Relaxed structures from a DFT study of the aqueous equilibrium [Co(C2H7NO)(H2O)4]²⁺ + C2H7NO ⇌ [Co(C2H7NO)2(H2O)2]²⁺ + 2 H2O; ligand, in any protonation state: ethanolamine

They can include metastable forms and fragments. Learned potentials proposed many of the starting structures.

A dissolved species (4 C, 1 Co, 20 H, 2 N and 5 O atoms, charge +2, quartet), relaxed in B3LYP-D4 in a continuum of water:
32
pbc="F F F"
Co 0.01 -0.862 0.263
N 0.289 -0.698 -1.864
C -0.048 0.545 -2.599
C 0.966 1.659 -2.425
O 0.993 2.143 -1.069
H -0.279 -1.456 -2.249
H 1.255 -0.961 -2.081
H -0.104 0.341 -3.682
H -1.043 0.884 -2.275
H 1.975 1.304 -2.704
H 0.691 2.484 -3.099
N -0.376 -0.913 2.363
C -1.34 0.158 2.694
C -0.975 1.418 1.933
O -0.91 1.073 0.539
H -0.734 -1.817 2.677
H 0.501 -0.762 2.869
H -1.369 0.374 3.774
H -2.342 -0.181 2.389
H 0.005 1.801 2.26
H -1.734 2.2 2.093
O 0.972 -2.783 0.151
O 1.918 0.153 0.559
O -1.897 -1.848 0.015
H 1.42 3.013 -1.045
H -0.369 1.724 0.039
H 0.904 -3.336 0.947
H 1.916 -2.775 -0.076
H 2.666 -0.326 0.167
H 1.823 0.975 0.023
H -2.113 -2.213 -0.858
H -2.668 -1.318 0.273

A dissolved species (4 C, 1 Co, 18 H, 2 N and 4 O atoms, charge +2, quartet), relaxed in B3LYP-D4 in a continuum of water:
29
pbc="F F F"
Co 0.026 0.536 0.26
N 1.64 -0.778 -0.167
C 2.392 -0.266 -1.333
C 1.419 0.234 -2.381
O 0.579 1.213 -1.737
H 1.278 -1.715 -0.363
H 2.265 -0.88 0.637
H 3.046 -1.035 -1.775
H 3.027 0.565 -0.99
H 1.957 0.696 -3.223
H 0.793 -0.59 -2.762
N -0.756 -0.256 2.067
C -1.992 -1.011 1.764
C -1.789 -1.844 0.515
O -1.366 -0.947 -0.531
H -0.951 0.473 2.757
H -0.065 -0.876 2.499
H -2.29 -1.668 2.596
H -2.801 -0.284 1.598
H -1.009 -2.607 0.676
H -2.726 -2.344 0.226
O -1.579 1.977 0.273
O 1.315 1.989 1.116
H -0.158 1.458 -2.319
H -1.054 -1.452 -1.299
H -1.53 2.677 -0.398
H -2.471 1.602 0.194
H 1.917 2.427 0.492
H 0.881 2.706 1.607

A dissolved species (4 C, 1 Co, 22 H, 2 N and 6 O atoms, charge +2, quartet), relaxed in B3LYP-D4 in a continuum of water:
35
pbc="F F F"
Co 0.295 0.005 0.923
N -0.696 -0.769 -0.828
C -2.14 -0.579 -1.085
C -3.025 -1.513 -0.282
O -2.915 -1.255 1.13
H -0.476 -1.768 -0.882
H -0.154 -0.348 -1.588
H -2.369 -0.768 -2.147
H -2.401 0.469 -0.874
H -4.068 -1.363 -0.6
H -2.748 -2.563 -0.48
N 0.89 1.828 -0.052
C 2.183 1.996 -0.755
C 2.191 1.403 -2.15
O 2.036 -0.021 -2.101
H 0.868 2.49 0.729
H 0.133 2.133 -0.672
H 2.976 1.54 -0.144
H 2.423 3.067 -0.863
H 1.374 1.842 -2.751
H 3.148 1.661 -2.63
O -1.481 0.976 1.726
O 1.355 0.659 2.687
O 2.091 -1.051 0.358
O -0.389 -1.681 2.102
H -3.665 -1.659 1.592
H 2.239 -0.403 -2.968
H -2.215 0.33 1.61
H -1.764 1.773 1.251
H 1.048 0.252 3.513
H 2.312 0.497 2.662
H 2.226 -0.854 -0.602
H 2.009 -2.014 0.43
H -1.338 -1.792 1.86
H 0.044 -2.52 1.882

A dissolved species (4 C, 1 Co, 20 H, 2 N and 5 O atoms, charge +2, quartet), relaxed in B3LYP-D4 in a continuum of water:
32
pbc="F F F"
Co 0.396 -0.093 0.749
N -1.013 -1.676 1.052
C -2.35 -1.118 1.348
C -2.208 0.066 2.284
O -1.297 0.986 1.652
H -0.699 -2.267 1.826
H -1.06 -2.286 0.233
H -2.798 -0.787 0.4
H -3.022 -1.865 1.8
H -3.182 0.552 2.446
H -1.796 -0.248 3.257
N 1.898 -0.099 -2.628
C 0.542 0.235 -3.136
C -0.186 1.235 -2.264
O -0.648 0.622 -1.05
H 1.881 -0.562 -1.612
H 2.489 0.74 -2.582
H -0.03 -0.701 -3.209
H 0.645 0.659 -4.144
H -1.058 1.603 -2.824
H 0.465 2.096 -2.034
O 1.202 -0.377 2.759
O 1.52 1.767 0.783
O 1.831 -1.034 -0.231
H 2.48 1.654 0.698
H 2.148 -0.592 2.782
H 1.845 -1.993 -0.108
H 0.775 -1.044 3.32
H -1.063 1.704 2.261
H 1.279 2.41 0.097
H -1.353 1.167 -0.665
H 2.368 -0.754 -3.263

A dissolved species with 12 outer waters (4 C, 1 Co, 42 H, 2 N and 16 O atoms, charge +2, quartet), relaxed in B3LYP-D4 in a continuum of water:
65
pbc="F F F"
Co 0.054 0.043 0.004
N 1.482 -1.465 -0.452
C 2.237 -1.106 -1.67
C 1.292 -0.513 -2.698
O 0.605 0.576 -2.061
H 1.009 -2.36 -0.589
H 2.13 -1.606 0.325
H 2.758 -1.974 -2.103
H 2.994 -0.358 -1.393
H 1.853 -0.147 -3.572
H 0.557 -1.26 -3.035
N -0.687 -0.474 1.913
C -2.003 -1.125 1.772
C -1.957 -2.127 0.635
O -1.522 -1.442 -0.553
H -0.764 0.354 2.506
H -0.018 -1.102 2.377
H -2.312 -1.641 2.696
H -2.75 -0.349 1.553
H -1.243 -2.936 0.862
H -2.952 -2.57 0.472
O -1.447 1.596 -0.112
O 1.505 1.396 0.795
H -0.156 0.909 -2.62
H -1.282 -2.129 -1.241
H -1.146 2.372 -0.66
H -2.247 1.257 -0.576
H 1.824 2.033 0.114
H 1.186 1.931 1.575
O 1.957 2.861 -1.459
H 2.78 3.074 -1.923
H 1.611 2.028 -1.862
O -1.45 1.651 -3.37
H -2.199 1.204 -2.919
H -1.359 2.504 -2.901
O -1.433 5.398 0.525
H -2.235 5.921 0.374
H -1.705 4.679 1.142
O -3.254 0.298 -1.709
H -2.779 -0.485 -1.339
H -4.202 0.12 -1.623
O 1.065 -4.468 1.628
H 1.601 -5.153 2.053
H 1.309 -3.627 2.087
O -0.995 -3.42 -2.226
H -0.204 -3.894 -1.859
H -0.748 -3.163 -3.127
O -1.91 3.14 2.076
H -2.716 2.951 2.579
H -1.877 2.482 1.337
O 3.363 -0.341 1.877
H 3.972 0.108 2.482
H 2.782 0.366 1.51
O 1.612 -2.141 2.969
H 2.3 -1.505 2.649
H 1.804 -2.284 3.908
O 0.649 2.76 2.935
H -0.314 2.903 2.766
H 0.689 2.2 3.725
O -0.689 3.75 -1.554
H 0.289 3.677 -1.538
H -0.931 4.437 -0.887
O 1.101 -4.723 -1.084
H 1.139 -4.606 -0.101
H 1.982 -4.48 -1.407

A dissolved species with 12 outer waters (4 C, 1 Co, 44 H, 2 N and 17 O atoms, charge +2, quartet), relaxed in B3LYP-D4 in a continuum of water:
68
pbc="F F F"
Co -0.447 0.331 0.198
N -0.526 0.545 -1.947
C -1.191 1.699 -2.595
C -0.393 2.988 -2.523
O -0.27 3.473 -1.179
H -0.992 -0.307 -2.263
H 0.429 0.466 -2.307
H -1.355 1.49 -3.665
H -2.18 1.839 -2.132
H 0.615 2.83 -2.948
H -0.906 3.745 -3.137
N -0.522 0.287 2.335
C -1.564 1.215 2.819
C -1.53 2.49 1.998
O -1.672 2.115 0.616
H -0.698 -0.651 2.694
H 0.388 0.568 2.709
H -1.439 1.462 3.885
H -2.541 0.725 2.697
H -0.572 3.017 2.131
H -2.351 3.162 2.29
O 0.922 -1.291 -0.054
O 1.276 1.707 0.178
O -2.141 -0.997 0.151
H -0.059 4.442 -1.188
H -1.307 2.814 0.016
H 1.065 -1.804 0.795
H 1.795 -0.928 -0.331
H 1.96 1.305 -0.41
H 0.923 2.503 -0.286
H -2.213 -1.555 -0.669
H -2.969 -0.457 0.191
O 2.83 -0.915 3.604
H 3.778 -1.097 3.511
H 2.705 -0.003 3.244
O -0.659 -4.952 0.089
H -0.582 -4.481 -0.755
H -1.049 -4.287 0.71
O 2.175 -0.884 -3.624
H 1.515 -1.536 -3.287
H 1.676 -0.291 -4.205
O -4.117 0.884 0.245
H -4.531 1.045 -0.616
H -3.349 1.498 0.284
O 1.198 -2.604 2.218
H 1.603 -3.478 2.006
H 1.838 -2.076 2.757
O 2.965 0.119 -1.228
H 2.754 -0.174 -2.152
H 3.927 0.068 -1.132
O 0.464 -2.679 -2.352
H 0.644 -2.289 -1.459
H 0.89 -3.55 -2.351
O 0.271 6.113 -1.254
H 1.182 6.325 -0.994
H -0.282 6.625 -0.642
O -1.529 -3.083 1.914
H -0.604 -2.869 2.166
H -1.814 -2.319 1.364
O -2.258 -2.53 -2.067
H -2.644 -3.397 -1.87
H -1.301 -2.702 -2.245
O 1.824 -5.12 1.304
H 2.525 -5.162 0.636
H 0.978 -5.121 0.792
O 2.346 1.641 2.703
H 2.037 1.774 1.776
H 3.062 2.279 2.839

A dissolved species with 12 outer waters (4 C, 1 Co, 46 H, 2 N and 18 O atoms, charge +2, quartet), relaxed in B3LYP-D4 in a continuum of water:
71
pbc="F F F"
Co 0.422 0.497 0.051
N -0.648 0.878 -1.803
C -1.892 1.674 -1.868
C -3.119 0.892 -1.432
O -3.003 0.47 -0.072
H -0.808 -0.029 -2.251
H 0.078 1.318 -2.376
H -2.078 2.018 -2.899
H -1.769 2.568 -1.239
H -4.005 1.536 -1.551
H -3.249 0.008 -2.083
N 1.653 2.239 -0.21
C 2.974 2.19 -0.879
C 2.881 2.231 -2.393
O 2.207 1.083 -2.907
H 1.799 2.546 0.753
H 1.093 2.985 -0.633
H 3.498 1.28 -0.553
H 3.589 3.053 -0.573
H 2.348 3.147 -2.707
H 3.906 2.282 -2.798
O -0.993 1.489 1.344
O 1.512 0.029 1.853
O 1.761 -0.789 -1.094
O -0.905 -1.216 0.366
H -3.893 0.261 0.319
H 2.354 1.019 -3.881
H -1.873 1.363 0.915
H -0.839 2.453 1.509
H 0.996 -0.647 2.359
H 2.369 -0.409 1.637
H 2.001 -0.259 -1.897
H 1.245 -1.584 -1.382
H -1.796 -0.836 0.184
H -0.705 -1.894 -0.329
O -4.304 -0.195 3.797
H -4.456 -1.073 4.182
H -4.782 0.414 4.384
O -1.04 -3.763 -3.788
H -0.646 -3.361 -4.579
H -1.983 -3.543 -3.849
O 1.779 2.394 3.295
H 1.603 2.226 4.233
H 1.694 1.516 2.855
O 1.139 -4.917 0.092
H 0.474 -5.535 0.43
H 1.456 -4.416 0.888
O -1.518 0.357 3.866
H -1.333 0.793 3.005
H -2.484 0.184 3.857
O 0.127 -2.906 -1.441
H -0.29 -3.22 -2.276
H 0.458 -3.701 -0.952
O -0.136 3.942 2.065
H 0.562 3.473 2.586
H -0.683 4.397 2.722
O 2.075 -3.443 2.197
H 1.339 -2.913 2.565
H 2.659 -2.786 1.76
O -0.185 -1.852 2.929
H -0.575 -1.781 2.026
H -0.677 -1.163 3.44
O 2.666 0.939 -5.591
H 3.041 0.085 -5.861
H 1.862 1.031 -6.127
O 3.536 -1.465 0.829
H 4.472 -1.254 0.694
H 3.068 -1.263 -0.019
O -5.305 -0.035 1.198
H -5.003 -0.131 2.132
H -5.723 -0.882 0.978
